Relaxed surfaces of Ti10O13 (C2/m)

Miller indices refer to the conventional cell with roughly a = 9.3 Å, b = 4.1 Å, c = 12.1 Å, beta = 94.3°. A slab's termination, or an adsorbate's site, needn't be the most stable one. Unless it was free, the lattice is the bulk crystal's, which may come from another functional.

A (010) slab (65 O and 50 Ti atoms), relaxed in r2SCAN:
115
Lattice="9.2547 0 0 -0.9203 12.0193 0 0 0 22.9409" pbc="T T F"
O 0 0 7.143
O 2.725 0.976 7.238
O 8.287 2.678 7.167
O 1.824 3.69 7.16
O 6.51 8.33 7.16
O 0.048 9.341 7.167
O 5.61 11.043 7.238
O 5.556 1.8 7.32
O 4.495 4.644 7.293
O 7.508 5.624 7.291
O 0.826 6.395 7.291
O 3.839 7.375 7.293
O 2.779 10.219 7.32
Ti 7.325 0.919 7.456
Ti 0.871 1.891 7.546
Ti 3.836 2.642 7.471
Ti -0.048 4.429 7.485
Ti 2.666 5.693 7.509
Ti 5.669 6.326 7.509
Ti 8.382 7.59 7.485
Ti 4.498 9.377 7.471
Ti 7.463 10.129 7.546
Ti 1.01 11.1 7.456
Ti 2.828 0.917 9.324
Ti 5.534 1.819 9.349
Ti 8.427 2.781 9.295
Ti 4.803 4.616 9.339
Ti 7.238 5.48 9.346
Ti 1.096 6.539 9.346
Ti 3.532 7.403 9.339
Ti -0.092 9.239 9.295
Ti 2.8 10.2 9.349
Ti 5.507 11.102 9.324
O 4.627 0 9.408
O 7.432 0.926 9.427
O 3.707 2.805 9.446
O 6.523 3.607 9.404
O 1.812 8.412 9.404
O 4.628 9.214 9.446
O 0.902 11.093 9.427
O 0.981 1.821 9.473
O -0.018 4.69 9.455
O 2.845 5.435 9.472
O 5.489 6.584 9.472
O 8.352 7.33 9.455
O 7.354 10.198 9.473
O 0 0 11.47
O 2.791 0.917 11.47
Ti 7.381 0.904 11.47
O 5.564 1.82 11.47
Ti 0.926 1.882 11.47
Ti 3.754 2.713 11.47
O 8.307 2.716 11.47
O 1.896 3.663 11.47
Ti 0.071 4.477 11.47
O 4.577 4.644 11.47
Ti 2.67 5.562 11.47
O 7.499 5.582 11.47
O 0.836 6.438 11.47
Ti 5.664 6.458 11.47
O 3.757 7.375 11.47
Ti 8.263 7.542 11.47
O 6.438 8.356 11.47
O 0.028 9.303 11.47
Ti 4.58 9.306 11.47
Ti 7.408 10.138 11.47
O 2.77 10.199 11.47
Ti 0.954 11.116 11.47
O 5.543 11.102 11.47
O 4.627 0 13.533
O 7.432 0.926 13.514
O 0.981 1.821 13.468
O 3.707 2.805 13.494
O 6.523 3.607 13.537
O -0.018 4.69 13.486
O 2.845 5.435 13.469
O 5.489 6.584 13.469
O 8.352 7.33 13.486
O 1.812 8.412 13.537
O 4.628 9.214 13.494
O 7.354 10.198 13.468
O 0.902 11.093 13.514
Ti 2.828 0.917 13.617
Ti 5.534 1.819 13.592
Ti 8.427 2.781 13.646
Ti 4.803 4.616 13.602
Ti 7.238 5.48 13.595
Ti 1.096 6.539 13.595
Ti 3.532 7.403 13.602
Ti -0.092 9.239 13.646
Ti 2.8 10.2 13.592
Ti 5.507 11.102 13.617
Ti 0.871 1.891 15.395
Ti 2.666 5.693 15.432
Ti 5.669 6.326 15.432
Ti 7.463 10.129 15.395
Ti 7.325 0.919 15.485
Ti 3.836 2.642 15.47
Ti -0.048 4.429 15.456
Ti 8.382 7.59 15.456
Ti 4.498 9.377 15.47
Ti 1.01 11.1 15.485
O 5.556 1.8 15.621
O 4.495 4.644 15.648
O 3.839 7.375 15.648
O 2.779 10.219 15.621
O 2.725 0.976 15.703
O 7.508 5.624 15.65
O 0.826 6.395 15.65
O 5.61 11.043 15.703
O 0 0 15.798
O 8.287 2.678 15.774
O 1.824 3.69 15.781
O 6.51 8.33 15.781
O 0.048 9.341 15.774

A (10-1) slab (39 O and 30 Ti atoms), relaxed in r2SCAN with the first 26 atoms held:
69
Lattice="4.1205 0 0 0 14.6262 0 0 0 25.92" pbc="T T F"
O 2.06 7.887 10.965
O 0 9.931 11.218
Ti 2.06 9.913 11.153
O 2.06 11.989 11.453
O 0 14.048 11.687
Ti 2.06 14.066 11.753
O 2.06 1.466 11.94
O 0 3.551 12.222
Ti 2.06 3.405 12.437
O 2.06 5.516 12.576
Ti 0 5.58 12.796
O 0 7.654 12.921
Ti 2.06 7.528 13.022
O 2.06 9.589 13.237
Ti 0 9.701 13.251
Ti 2.06 11.641 13.457
O 0 11.753 13.471
Ti 0 13.814 13.685
O 2.06 13.688 13.786
Ti 2.06 1.136 13.912
O 0 1.2 14.132
Ti 0 3.311 14.271
O 2.06 3.164 14.486
O 0 5.25 14.767
Ti 0 7.276 14.955
O 2.06 7.294 15.021
O 2.06 12.719 7.286
Ti 0 13.106 7.391
O 0 0.296 7.574
O 2.06 2.197 7.912
Ti 0 2.24 7.964
O 0 4.183 8.116
O 2.06 6.317 8.458
Ti 0 6.007 8.629
O 0 8.21 8.632
O 2.06 10.318 9.005
Ti 2.06 8.268 9.069
O 0 12.122 9.195
Ti 2.06 12.386 9.215
Ti 0 10.08 9.355
Ti 0 14.296 9.537
O 2.06 14.398 9.686
Ti 2.06 1.856 9.813
O 0 1.775 9.898
Ti 0 3.877 10.097
O 2.06 3.838 10.343
Ti 2.06 5.913 10.467
O 0 5.887 10.682
O 0 9.351 15.201
O 2.06 11.356 15.455
Ti 0 11.394 15.6
O 0 13.429 15.736
O 2.06 0.949 16.108
Ti 0 0.734 16.266
O 0 2.916 16.395
Ti 0 4.997 16.649
Ti 2.06 3.044 16.71
Ti 2.06 7.106 16.884
O 2.06 5.052 17.033
Ti 0 9.038 17.086
O 0 6.961 17.308
Ti 2.06 11.103 17.359
O 2.06 9.032 17.553
Ti 0 13.057 17.634
O 0 10.985 17.802
Ti 2.06 0.479 18.062
O 2.06 13.009 18.074
O 0 0.346 18.309
O 2.06 2.357 18.358
